Relaxed structures from a DFT study of these cases:
- the reaction Hf(CF3COO)* + CF3COOH(g) → Hf(CF3COO)2* + H* (on O) at a top Hf atom (originally bonded to 5 O) on bare amorphous HfO2
- a top Hf atom (originally bonded to 5 O) carrying 1 CF3COO (the surface has 1 H on its O atoms) on bare amorphous HfO2
- a top Hf atom (originally bonded to 5 O) carrying 2 CF3COO (the surface has 2 H on its O atoms) on bare amorphous HfO2

They can include metastable forms and reference structures, such as a clean host or a free molecule. Learned potentials proposed many of the starting structures, and made any amorphous part.

A slab (C4F6H8Hf28O63), relaxed in r2SCAN+rVV10 with the first 49 atoms held:
109
Lattice="11.0452 0 0 -0.3012 10.8186 0 0 0 30" pbc="T T F"
H 3.936 6.808 6
O 4.147 7.473 6.655
H 0.503 1.544 7.021
H 2.618 3.776 7.005
O 1.034 0.885 7.479
O 1.971 3.436 7.627
H 6.892 8.544 7.691
O 1.544 9.102 7.87
O 9.528 8.735 8.066
Hf 3.057 7.979 8.209
H 4.377 10.627 8.22
O 2.018 6.307 8.3
O 4.565 9.685 8.312
O 6.901 8.257 8.61
Hf -0.088 9.996 8.559
O 10.165 4.413 8.75
Hf 2.333 1.742 8.914
O 4.261 1.958 8.916
Hf 1.026 4.792 8.981
H 6.879 6.044 8.958
O 9.872 0.572 9.287
O 6.962 5.309 9.578
O 7.571 2.533 9.751
Hf 8.725 8.243 9.782
O 1.72 0.124 9.932
Hf 5.617 9.168 10.042
O 1.548 3.061 10.13
Hf 8.717 4.309 10.109
O 3.958 7.954 10.117
Hf 5.618 2.347 10.356
O 9.403 6.454 10.389
O 10.53 9.066 10.431
O 5.564 0.263 10.567
Hf 8.797 1.012 10.78
O 7.66 9.826 10.836
O 0.983 5.385 10.872
O 5.046 4.194 10.951
O 6.887 7.56 10.973
O 9.74 2.813 11.216
Hf 6.206 5.764 11.69
O 1.466 8.172 11.661
Hf 0.733 10.249 11.7
Hf -0.152 6.857 11.828
Hf 0.517 3.438 11.92
O 7.726 4.499 11.956
O 4.279 2.079 12.061
O 6.846 1.814 12.203
Hf 3.387 7.977 12.179
O 5.192 9.052 12.168
O 9.939 0.185 12.289
O 4.179 6.121 12.33
O 0.988 1.489 12.367
O 2.806 10.196 12.545
Hf 5.154 0.281 12.631
O 10.294 5.045 12.575
Hf 7.401 8.71 12.74
Hf 3.986 3.947 12.754
O 9.423 8.106 12.784
O 2.047 4.058 13.173
O 6.845 6.855 13.409
Hf 7.488 3.137 13.621
O 6.684 10.453 13.559
O 5.739 4.39 13.674
O 0.47 9.912 13.729
O 0.418 6.9 13.931
Hf 10.755 1.06 14.019
O 10.944 3.138 14.192
O 2.949 8.105 14.196
O 8.749 1.672 14.384
O 4.465 0.111 14.538
Hf 10.288 5.19 14.547
O 3.787 2.803 14.736
O 8.311 4.743 14.691
Hf 10.244 8.542 14.765
Hf 2.256 10.045 14.761
O 8.02 8.724 14.858
O 1.516 1.228 15.111
Hf 1.869 3.272 15.117
O 6.316 2.463 15.209
Hf 7.703 10.768 15.229
O 3.498 5.313 15.26
Hf 7.461 6.644 15.303
O 9.719 10.474 15.436
Hf 2.082 6.794 15.541
O 0.88 5.049 15.646
O 5.562 7.859 15.634
Hf 5.115 4.227 15.702
O 9.488 6.811 15.654
O 1.034 8.601 15.885
Hf 5.048 1.124 16.131
O 6.363 5.499 16.461
O 6.632 0.112 16.617
C 4.897 7.821 16.686
O 3.097 10.713 16.714
O 3.66 7.712 16.828
O 4.806 2.847 17.335
O 2.203 3.607 17.28
H 2.611 10.524 17.521
O 2.071 5.848 17.685
F 7.024 7.939 17.771
H 4.034 2.961 17.903
C 2.079 4.655 17.998
C 5.681 7.93 18.022
F 5.387 9.058 18.67
F 5.427 6.91 18.835
C 1.974 4.317 19.505
F 0.861 3.613 19.747
F 3.031 3.546 19.855
F 1.974 5.394 20.274

A slab (C4F6H8Hf28O63), relaxed in r2SCAN+rVV10 with the first 49 atoms held:
109
Lattice="11.0452 0 0 -0.3012 10.8186 0 0 0 30" pbc="T T F"
H 3.936 6.808 6
O 4.147 7.473 6.655
H 0.503 1.544 7.021
H 2.618 3.776 7.005
O 1.034 0.885 7.479
O 1.971 3.436 7.627
H 6.892 8.544 7.691
O 1.544 9.102 7.87
O 9.528 8.735 8.066
Hf 3.057 7.979 8.209
H 4.377 10.627 8.22
O 2.018 6.307 8.3
O 4.565 9.685 8.312
O 6.901 8.257 8.61
Hf -0.088 9.996 8.559
O 10.165 4.413 8.75
Hf 2.333 1.742 8.914
O 4.261 1.958 8.916
Hf 1.026 4.792 8.981
H 6.879 6.044 8.958
O 9.872 0.572 9.287
O 6.962 5.309 9.578
O 7.571 2.533 9.751
Hf 8.725 8.243 9.782
O 1.72 0.124 9.932
Hf 5.617 9.168 10.042
O 1.548 3.061 10.13
Hf 8.717 4.309 10.109
O 3.958 7.954 10.117
Hf 5.618 2.347 10.356
O 9.403 6.454 10.389
O 10.53 9.066 10.431
O 5.564 0.263 10.567
Hf 8.797 1.012 10.78
O 7.66 9.826 10.836
O 0.983 5.385 10.872
O 5.046 4.194 10.951
O 6.887 7.56 10.973
O 9.74 2.813 11.216
Hf 6.206 5.764 11.69
O 1.466 8.172 11.661
Hf 0.733 10.249 11.7
Hf -0.152 6.857 11.828
Hf 0.517 3.438 11.92
O 7.726 4.499 11.956
O 4.279 2.079 12.061
O 6.846 1.814 12.203
Hf 3.387 7.977 12.179
O 5.192 9.052 12.168
O 9.962 0.175 12.281
O 4.177 6.142 12.345
O 1.002 1.484 12.374
Hf 5.189 0.322 12.646
O 10.297 5.05 12.582
O 2.812 10.213 12.563
O 9.387 8.112 12.75
Hf 7.352 8.709 12.739
Hf 3.989 3.948 12.776
O 2.032 4.098 13.158
O 6.827 6.849 13.409
Hf 7.492 3.14 13.608
O 6.686 10.464 13.559
O 5.763 4.371 13.659
O 0.48 9.874 13.746
O 0.373 6.942 13.94
Hf 10.759 1.044 14.014
O -0.086 3.125 14.191
O 2.882 8.125 14.232
O 8.78 1.671 14.37
O 4.488 0.163 14.545
O 3.767 2.838 14.633
Hf 10.297 5.198 14.552
O 8.328 4.729 14.697
Hf 10.128 8.528 14.673
Hf 2.33 10.132 14.69
O 7.991 8.726 14.833
O 1.535 1.189 15.103
O 6.324 2.355 15.116
Hf 1.878 3.24 15.101
Hf 7.697 10.8 15.235
O 3.555 5.296 15.251
Hf 7.429 6.595 15.307
O 9.71 10.451 15.435
Hf 2.213 6.668 15.549
O 0.909 5.054 15.614
O 9.46 6.819 15.649
O 5.54 7.816 15.65
Hf 5.152 4.083 15.772
O 0.972 8.578 16.023
Hf 5.094 1.106 16.261
O 6.375 5.442 16.468
O 6.72 0.103 16.7
C 4.899 7.778 16.716
O 3.107 10.651 16.699
O 3.662 7.665 16.874
H 0.838 8.833 16.943
O 4.784 2.784 17.21
O 2.089 3.507 17.23
H 2.537 10.778 17.462
O 2.144 5.735 17.676
F 7.047 7.896 17.748
C 2.026 4.532 17.968
C 5.709 7.89 18.036
F 5.431 9.022 18.681
F 5.471 6.875 18.854
C 1.711 4.203 19.447
F 0.406 3.875 19.534
F 2.427 3.163 19.878
F 1.934 5.237 20.251

A slab (C4F6H8Hf28O63), relaxed in r2SCAN+rVV10 with the first 49 atoms held:
109
Lattice="11.0452 0 0 -0.3012 10.8186 0 0 0 30" pbc="T T F"
H 3.936 6.808 6
O 4.147 7.473 6.655
H 0.503 1.544 7.021
H 2.618 3.776 7.005
O 1.034 0.885 7.479
O 1.971 3.436 7.627
H 6.892 8.544 7.691
O 1.544 9.102 7.87
O 9.528 8.735 8.066
Hf 3.057 7.979 8.209
H 4.377 10.627 8.22
O 2.018 6.307 8.3
O 4.565 9.685 8.312
O 6.901 8.257 8.61
Hf -0.088 9.996 8.559
O 10.165 4.413 8.75
Hf 2.333 1.742 8.914
O 4.261 1.958 8.916
Hf 1.026 4.792 8.981
H 6.879 6.044 8.958
O 9.872 0.572 9.287
O 6.962 5.309 9.578
O 7.571 2.533 9.751
Hf 8.725 8.243 9.782
O 1.72 0.124 9.932
Hf 5.617 9.168 10.042
O 1.548 3.061 10.13
Hf 8.717 4.309 10.109
O 3.958 7.954 10.117
Hf 5.618 2.347 10.356
O 9.403 6.454 10.389
O 10.53 9.066 10.431
O 5.564 0.263 10.567
Hf 8.797 1.012 10.78
O 7.66 9.826 10.836
O 0.983 5.385 10.872
O 5.046 4.194 10.951
O 6.887 7.56 10.973
O 9.74 2.813 11.216
Hf 6.206 5.764 11.69
O 1.466 8.172 11.661
Hf 0.733 10.249 11.7
Hf -0.152 6.857 11.828
Hf 0.517 3.438 11.92
O 7.726 4.499 11.956
O 4.279 2.079 12.061
O 6.846 1.814 12.203
Hf 3.387 7.977 12.179
O 5.192 9.052 12.168
O 9.961 0.175 12.281
O 4.176 6.142 12.344
O 1.001 1.484 12.374
Hf 5.191 0.322 12.645
O 10.297 5.05 12.582
O 2.811 10.214 12.562
Hf 7.352 8.708 12.739
Hf 3.989 3.948 12.776
O 9.388 8.111 12.751
O 2.032 4.098 13.159
O 6.827 6.849 13.409
Hf 7.492 3.14 13.608
O 6.686 10.464 13.559
O 5.763 4.373 13.658
O 0.479 9.874 13.746
O 0.376 6.941 13.942
Hf 10.76 1.044 14.015
O -0.087 3.125 14.193
O 2.881 8.127 14.231
O 8.78 1.671 14.371
O 4.488 0.166 14.542
O 3.768 2.838 14.634
Hf 10.296 5.197 14.552
O 8.326 4.73 14.698
Hf 10.129 8.528 14.674
Hf 2.331 10.134 14.688
O 7.991 8.726 14.834
O 1.536 1.189 15.103
O 6.324 2.357 15.115
Hf 1.879 3.242 15.103
Hf 7.697 10.8 15.235
O 3.551 5.295 15.252
Hf 7.428 6.596 15.307
O 9.71 10.451 15.436
Hf 2.209 6.668 15.546
O 0.906 5.053 15.616
O 9.46 6.819 15.649
O 5.538 7.816 15.648
Hf 5.151 4.084 15.772
O 0.97 8.576 16.024
Hf 5.094 1.108 16.259
O 6.374 5.443 16.468
O 6.719 0.105 16.699
C 4.897 7.779 16.714
O 3.111 10.647 16.696
O 3.659 7.665 16.87
H 0.836 8.829 16.944
O 4.786 2.786 17.21
O 2.094 3.508 17.229
H 2.545 10.759 17.464
O 2.144 5.737 17.675
F 7.043 7.896 17.747
C 2.043 4.534 17.97
C 5.705 7.893 18.034
F 5.43 9.026 18.677
F 5.466 6.879 18.853
C 1.807 4.192 19.461
F 0.602 3.605 19.59
F 2.733 3.335 19.9
F 1.827 5.273 20.233

A slab (C4F6H8Hf28O63), relaxed in r2SCAN+rVV10 with the first 49 atoms held:
109
Lattice="11.0452 0 0 -0.3012 10.8186 0 0 0 30" pbc="T T F"
H 3.936 6.808 6
O 4.147 7.473 6.655
H 0.503 1.544 7.021
H 2.618 3.776 7.005
O 1.034 0.885 7.479
O 1.971 3.436 7.627
H 6.892 8.544 7.691
O 1.544 9.102 7.87
O 9.528 8.735 8.066
Hf 3.057 7.979 8.209
H 4.377 10.627 8.22
O 2.018 6.307 8.3
O 4.565 9.685 8.312
O 6.901 8.257 8.61
Hf -0.088 9.996 8.559
O 10.165 4.413 8.75
Hf 2.333 1.742 8.914
O 4.261 1.958 8.916
Hf 1.026 4.792 8.981
H 6.879 6.044 8.958
O 9.872 0.572 9.287
O 6.962 5.309 9.578
O 7.571 2.533 9.751
Hf 8.725 8.243 9.782
O 1.72 0.124 9.932
Hf 5.617 9.168 10.042
O 1.548 3.061 10.13
Hf 8.717 4.309 10.109
O 3.958 7.954 10.117
Hf 5.618 2.347 10.356
O 9.403 6.454 10.389
O 10.53 9.066 10.431
O 5.564 0.263 10.567
Hf 8.797 1.012 10.78
O 7.66 9.826 10.836
O 0.983 5.385 10.872
O 5.046 4.194 10.951
O 6.887 7.56 10.973
O 9.74 2.813 11.216
Hf 6.206 5.764 11.69
O 1.466 8.172 11.661
Hf 0.733 10.249 11.7
Hf -0.152 6.857 11.828
Hf 0.517 3.438 11.92
O 7.726 4.499 11.956
O 4.279 2.079 12.061
O 6.846 1.814 12.203
Hf 3.387 7.977 12.179
O 5.192 9.052 12.168
O 10.172 0.356 12.226
O 4.188 6.134 12.337
O 1.334 1.483 12.397
H 2.301 1.551 12.536
O 10.292 5.022 12.544
O 2.801 10.196 12.547
Hf 5.192 0.296 12.672
Hf 4 3.982 12.784
O 9.415 8.157 12.765
Hf 7.383 8.675 12.766
O 2.032 4.072 13.122
O 6.852 6.827 13.418
Hf 7.477 3.115 13.635
O 6.717 10.449 13.554
O 5.766 4.371 13.671
O 0.471 9.915 13.745
O 0.369 6.892 13.893
Hf 10.776 1.008 14.134
O -0.062 3.092 14.116
O 2.949 8.063 14.205
O 8.788 1.64 14.4
O 4.455 0.099 14.549
Hf 10.279 5.173 14.523
O 3.758 2.802 14.591
O 8.326 4.694 14.702
Hf 10.241 8.501 14.779
Hf 2.289 9.975 14.781
O 8.01 8.709 14.877
O 1.527 1.223 15.14
O 6.293 2.319 15.101
Hf 1.901 3.281 15.128
O 3.458 5.213 15.261
Hf 7.435 6.585 15.327
Hf 7.681 10.759 15.266
O 9.714 10.453 15.469
O 0.857 5.046 15.619
Hf 2.113 6.722 15.596
O 9.473 6.776 15.636
O 5.552 7.796 15.631
Hf 5.104 4.074 15.767
O 1.02 8.537 15.882
Hf 5.043 1.068 16.251
O 6.357 5.411 16.449
O 6.68 0.083 16.701
C 4.913 7.735 16.699
O 3.104 10.563 16.709
O 3.679 7.628 16.858
O 4.727 2.759 17.184
O 2.054 3.519 17.256
H 2.59 10.442 17.512
O 2.116 5.753 17.674
F 7.074 7.805 17.71
C 2.063 4.549 17.989
C 5.731 7.817 18.016
F 5.486 8.949 18.669
F 5.489 6.802 18.828
C 2.036 4.283 19.513
F 1.928 2.986 19.795
F 3.161 4.747 20.069
F 0.998 4.922 20.07
